Relaxed point defects in Ga2Se3 (Cc)

Each is one defect in a periodic cell, named by the atoms that it adds and removes. Nearby atoms may have rearranged, and its site needn't be the most stable one. Unless it was free, the lattice is the bulk crystal's, which may come from another functional.

One Ga vacancy (Ga23Se36, net moment 0.9 μB), relaxed in r2SCAN:
59
Lattice="-7.9767 -5.9145 -6.3186 -15.9535 0 -12.6373 4.2282 0 -12.7064" pbc="T T T"
Se -17.287 -4.936 -26.208
Se -13.866 -2.933 -26.021
Ga -15.108 -4.934 -25.342
Se -14.863 -4.989 -22.882
Se -11.577 -3.018 -22.912
Ga -9.217 -2.934 -22.186
Ga -12.87 -1.017 -22.249
Ga -16.007 -2.971 -22.113
Se -12.603 -4.919 -19.898
Se -19.388 -4.897 -19.826
Se -12.513 -0.923 -19.81
Se -9.131 -2.976 -19.708
Se -15.993 -2.9 -19.665
Se -5.78 -0.954 -19.717
Se -5.286 -4.846 -19.094
Ga -10.443 -4.934 -19
Ga -13.611 -2.99 -19.006
Ga -17.236 -4.903 -18.929
Ga -6.826 -2.992 -18.813
Se -3.948 -4.904 -17.097
Se -10.411 -0.983 -16.703
Se -3.647 -0.963 -16.7
Se -10.188 -4.965 -16.563
Se -13.702 -3.044 -16.567
Se -16.957 -4.977 -16.495
Se -7.07 -2.97 -16.406
Ga -1.452 -1.021 -15.875
Ga -18.108 -2.928 -15.765
Ga -11.368 -2.933 -15.812
Ga -4.694 -2.869 -15.821
Ga -8.27 -0.933 -15.782
Ga -14.923 -1.037 -15.721
Se -14.739 -5.047 -13.499
Se -8.042 -4.917 -13.504
Se -4.64 -2.913 -13.387
Se -14.59 -1.004 -13.38
Se -7.946 -0.927 -13.351
Se -1.139 -0.947 -13.433
Se -11.403 -2.873 -13.345
Ga -12.541 -4.945 -12.674
Ga -15.666 -2.991 -12.701
Ga -2.274 -2.989 -12.666
Ga -5.868 -4.934 -12.645
Ga -9.052 -3.002 -12.599
Se -5.7 -0.98 -10.439
Se 0.882 -1.034 -10.383
Se -12.478 -0.976 -10.326
Se -12.325 -4.993 -10.213
Se -5.618 -5.003 -10.218
Se -2.401 -3.052 -10.216
Se -9.065 -3.025 -10.132
Ga -10.301 -1.008 -9.464
Ga -3.546 -0.979 -9.518
Ga -6.66 -2.904 -9.45
Se -6.721 -2.734 -7.069
Se -3.181 -0.909 -7.093
Ga -4.43 -2.918 -6.387
Se -1.143 -0.999 -3.988
Se -4.501 -3.032 -3.907
